Relaxed structures from a DFT study of the D513 Ni2Al3(11-20) / 7.4 F atoms per nm² / D513 Ni2Al3(11-20) junction

They can include metastable forms and reference structures, such as a clean host or a free molecule. Learned potentials proposed many of the starting structures, and made any amorphous part.

One of the parted halves (Al30F5Ni19), relaxed in r2SCAN with the first 20 atoms held:
54
Lattice="8.4747 0 0 2.8852 7.9684 0 0 0 34" pbc="T T F"
Al 6.545 0.737 6.5
Ni 0.538 1.246 6.5
Al 2.84 1.992 6.5
Ni 5.142 2.738 6.5
Al 7.609 3.247 6.5
Al 3.75 4.721 6.5
Ni 6.218 5.231 6.5
Al 8.52 5.976 6.5
Ni 10.822 6.722 6.5
Al 4.815 7.231 6.5
Al 0 0 8.503
Ni 2.302 0.746 8.503
Al 4.769 1.255 8.503
Al 9.385 2.729 8.503
Ni 3.378 3.239 8.503
Al 5.68 3.984 8.503
Ni 7.982 4.73 8.503
Al 1.975 5.239 8.503
Al 6.59 6.713 8.503
Ni 9.058 7.223 8.503
Al 4.769 7.238 10.436
Al 6.518 0.688 10.458
Al 2.847 1.994 10.524
Al 7.631 3.289 10.456
Al 3.765 4.709 10.482
Ni 6.204 5.242 10.479
Al 8.548 5.951 10.47
Ni 10.838 6.706 10.518
Ni 0.502 1.254 10.569
Ni 5.171 2.74 10.577
Al 6.625 6.76 12.243
Ni 7.112 1.965 12.438
Al 1.937 5.223 12.421
Ni 2.317 0.667 12.52
Al 4.713 1.209 12.524
Al 9.448 2.787 12.504
Al 5.735 4.061 12.543
Ni 7.981 4.787 12.548
Ni 3.399 3.332 12.581
Ni 9.046 7.206 12.555
Al 2.899 7.864 12.556
Ni 0.551 1.328 14.33
Ni 5.28 2.587 14.297
Al 6.726 0.695 14.633
Al 7.599 3.238 14.622
Al 8.091 6.159 14.591
Al 4.984 7.561 14.634
Al 2.701 2.22 14.662
Al 3.992 4.44 14.659
F 4.179 6.066 15.326
F 6.544 6.865 15.302
F 2.699 3.831 15.733
F 8.049 4.712 15.671
F 9.072 7.227 15.678

One of the parted halves (Al30Ni21), relaxed in r2SCAN with the first 20 atoms held:
51
Lattice="8.4747 0 0 2.8852 7.9684 0 0 0 34" pbc="T T F"
Al 6.657 0.72 22.746
Ni 0.65 1.229 22.746
Al 2.952 1.975 22.746
Ni 5.253 2.721 22.746
Al 7.721 3.23 22.746
Al 3.862 4.704 22.746
Ni 6.33 5.213 22.746
Al 8.632 5.959 22.746
Ni 2.459 6.705 22.746
Al 4.926 7.214 22.746
Ni 2.413 0.728 24.749
Al 4.881 1.238 24.749
Al 1.022 2.712 24.749
Ni 3.49 3.221 24.749
Al 5.792 3.967 24.749
Ni 8.093 4.713 24.749
Al 2.086 5.222 24.749
Al 6.702 6.696 24.749
Ni 9.17 7.205 24.749
Al 2.997 7.951 24.749
Al 5.731 4.022 16.647
Al 0.017 0.039 16.719
Al 4.854 1.317 16.679
Al 1.099 2.698 16.747
Al 2.027 5.248 16.719
Al 6.825 6.633 16.747
Ni 3.451 3.306 16.798
Ni 8.077 4.619 16.772
Ni 9.12 7.287 16.844
Ni 7.214 2.041 16.871
Al 2.901 1.977 18.636
Ni 5.25 2.702 18.723
Al 3.85 4.704 18.706
Al 8.693 5.884 18.737
Ni 2.497 6.709 18.742
Al 4.87 7.223 18.726
Al 6.673 0.717 18.808
Ni 0.604 1.237 18.754
Al 7.714 3.285 18.812
Ni 6.311 5.286 18.751
Ni 7.23 7.921 18.836
Ni 2.443 0.73 20.68
Ni 3.481 3.229 20.722
Al 5.773 3.979 20.739
Al 2.096 5.23 20.746
Ni 9.134 7.211 20.731
Al 4.89 1.286 20.809
Al 1.039 2.713 20.752
Ni 8.105 4.7 20.755
Al 6.68 6.658 20.82
Al 2.997 7.952 20.763

One of the parted halves (Al30F4Ni20), relaxed in r2SCAN with the first 20 atoms held:
54
Lattice="8.4747 0 0 2.8852 7.9684 0 0 0 34" pbc="T T F"
Al 6.545 0.737 6.5
Ni 0.538 1.246 6.5
Al 2.84 1.992 6.5
Ni 5.142 2.738 6.5
Al 7.609 3.247 6.5
Al 3.75 4.721 6.5
Ni 6.218 5.231 6.5
Al 8.52 5.976 6.5
Ni 10.822 6.722 6.5
Al 4.815 7.231 6.5
Al 0 0 8.503
Ni 2.302 0.746 8.503
Al 4.769 1.255 8.503
Al 9.385 2.729 8.503
Ni 3.378 3.239 8.503
Al 5.68 3.984 8.503
Ni 7.982 4.73 8.503
Al 1.975 5.239 8.503
Al 6.59 6.713 8.503
Ni 9.058 7.223 8.503
Al 6.557 0.696 10.41
Al 2.814 2.041 10.529
Al 7.66 3.291 10.45
Al 3.796 4.724 10.468
Ni 6.196 5.232 10.541
Al 8.476 6.017 10.476
Ni 10.837 6.702 10.503
Al 4.838 7.254 10.486
Ni 0.518 1.232 10.577
Ni 5.177 2.745 10.552
Al 10.34 5.163 12.243
Al 4.713 1.221 12.331
Ni 7.101 1.934 12.401
Ni 7.983 4.672 12.49
Al 6.614 6.649 12.475
Ni 9.068 7.226 12.53
Ni 2.35 0.676 12.551
Al 9.448 2.722 12.585
Al 5.671 4.016 12.586
Al 2.928 7.81 12.56
Ni 3.346 3.339 12.68
Ni 5.178 2.456 14.248
Ni 0.496 1.225 14.344
Ni 7.23 7.965 14.349
Al 7.527 3.185 14.527
Al 6.659 0.637 14.611
Al 8.475 5.886 14.553
Al 3.222 4.539 14.711
Al 4.924 7.405 14.696
Al 2.84 1.884 14.757
F 10.186 5.424 15.219
F 4.286 5.814 15.37
F 7.826 4.575 15.681
F 2.897 3.316 15.984

One of the parted halves (Al30FNi20), relaxed in r2SCAN with the first 20 atoms held:
51
Lattice="8.4747 0 0 2.8852 7.9684 0 0 0 34" pbc="T T F"
Al 6.657 0.72 22.746
Ni 0.65 1.229 22.746
Al 2.952 1.975 22.746
Ni 5.253 2.721 22.746
Al 7.721 3.23 22.746
Al 3.862 4.704 22.746
Ni 6.33 5.213 22.746
Al 8.632 5.959 22.746
Ni 2.459 6.705 22.746
Al 4.926 7.214 22.746
Ni 2.413 0.728 24.749
Al 4.881 1.238 24.749
Al 1.022 2.712 24.749
Ni 3.49 3.221 24.749
Al 5.792 3.967 24.749
Ni 8.093 4.713 24.749
Al 2.086 5.222 24.749
Al 6.702 6.696 24.749
Ni 9.17 7.205 24.749
Al 2.997 7.951 24.749
F 2.452 6.625 15.568
Al 8.098 0.031 16.725
Al 4.899 1.266 16.701
Al 1.068 2.669 16.724
Al 5.704 4.058 16.661
Al 1.997 5.214 16.746
Al 7.063 6.669 16.747
Ni 3.444 3.276 16.799
Ni 8.051 4.543 16.821
Ni 7.171 2.122 16.906
Al 2.888 1.953 18.635
Ni 0.585 1.191 18.691
Ni 5.245 2.687 18.725
Al 3.859 4.702 18.689
Ni 6.346 5.314 18.733
Al 8.738 5.912 18.687
Al 6.628 0.69 18.801
Ni 2.508 6.704 18.756
Al 4.862 7.198 18.775
Al 7.723 3.275 18.86
Ni 7.189 7.915 18.875
Ni 2.441 0.728 20.7
Al 1.049 2.705 20.748
Ni 3.484 3.226 20.71
Al 5.775 3.989 20.731
Al 2.109 5.229 20.745
Ni 9.139 7.205 20.722
Al 4.886 1.283 20.822
Ni 8.116 4.707 20.751
Al 6.687 6.65 20.833
Al 2.995 7.96 20.763

One of the parted halves (Al30F3Ni20), relaxed in r2SCAN with the first 20 atoms held:
53
Lattice="8.4747 0 0 2.8852 7.9684 0 0 0 34" pbc="T T F"
Al 6.545 0.737 6.5
Ni 0.538 1.246 6.5
Al 2.84 1.992 6.5
Ni 5.142 2.738 6.5
Al 7.609 3.247 6.5
Al 3.75 4.721 6.5
Ni 6.218 5.231 6.5
Al 8.52 5.976 6.5
Ni 10.822 6.722 6.5
Al 4.815 7.231 6.5
Al 0 0 8.503
Ni 2.302 0.746 8.503
Al 4.769 1.255 8.503
Al 9.385 2.729 8.503
Ni 3.378 3.239 8.503
Al 5.68 3.984 8.503
Ni 7.982 4.73 8.503
Al 1.975 5.239 8.503
Al 6.59 6.713 8.503
Ni 9.058 7.223 8.503
Al 6.545 0.699 10.427
Al 2.819 2.013 10.505
Ni 5.18 2.741 10.55
Al 7.652 3.287 10.453
Al 3.795 4.725 10.461
Ni 6.199 5.232 10.541
Al 8.482 6.013 10.479
Ni 10.832 6.713 10.497
Al 4.826 7.249 10.492
Ni 0.512 1.233 10.576
Al 1.883 5.182 12.252
Al 4.719 1.251 12.388
Ni 7.087 1.944 12.431
Ni 2.343 0.691 12.546
Ni 3.337 3.319 12.55
Ni 7.984 4.68 12.499
Al 6.619 6.659 12.465
Ni 9.07 7.226 12.545
Al 9.435 2.734 12.581
Al 5.67 4.009 12.584
Al 2.919 7.827 12.578
Ni 7.225 7.949 14.347
Ni 8.936 1.277 14.365
Ni 5.056 2.569 14.365
Al 6.607 0.699 14.622
Al 7.469 3.239 14.559
Al 3.388 4.464 14.613
Al 8.605 5.866 14.551
Al 2.804 1.873 14.722
Al 4.895 7.417 14.652
F 10.307 5.245 15.226
F 4.31 5.844 15.328
F 7.878 4.623 15.695

One of the parted halves (Al30F2Ni20), relaxed in r2SCAN with the first 20 atoms held:
52
Lattice="8.4747 0 0 2.8852 7.9684 0 0 0 34" pbc="T T F"
Al 6.657 0.72 22.746
Ni 0.65 1.229 22.746
Al 2.952 1.975 22.746
Ni 5.253 2.721 22.746
Al 7.721 3.23 22.746
Al 3.862 4.704 22.746
Ni 6.33 5.213 22.746
Al 8.632 5.959 22.746
Ni 2.459 6.705 22.746
Al 4.926 7.214 22.746
Ni 2.413 0.728 24.749
Al 4.881 1.238 24.749
Al 1.022 2.712 24.749
Ni 3.49 3.221 24.749
Al 5.792 3.967 24.749
Ni 8.093 4.713 24.749
Al 2.086 5.222 24.749
Al 6.702 6.696 24.749
Ni 9.17 7.205 24.749
Al 2.997 7.951 24.749
F 2.44 6.598 15.592
F 4.861 7.31 16.109
Al 4.912 1.228 16.721
Al 1.062 2.75 16.726
Al 5.754 3.899 16.655
Al 3.154 7.866 16.691
Ni 3.44 3.255 16.791
Ni 7.985 4.62 16.792
Al 1.972 5.243 16.756
Al 6.574 6.704 16.751
Ni 7.285 1.984 16.896
Al 2.883 1.942 18.636
Al 8.691 5.938 18.632
Al 6.67 0.635 18.727
Ni 0.591 1.206 18.72
Ni 5.254 2.644 18.726
Al 3.871 4.675 18.66
Ni 6.331 5.306 18.749
Al 7.714 3.276 18.821
Ni 2.519 6.683 18.765
Ni 7.175 7.914 18.851
Al 4.841 7.16 18.982
Ni 2.438 0.741 20.732
Al 1.04 2.714 20.743
Ni 3.486 3.219 20.704
Al 5.775 3.986 20.731
Ni 8.114 4.708 20.735
Al 2.106 5.222 20.738
Ni 9.139 7.196 20.687
Al 0.069 0.029 20.777
Al 4.905 1.281 20.805
Al 6.72 6.659 20.856
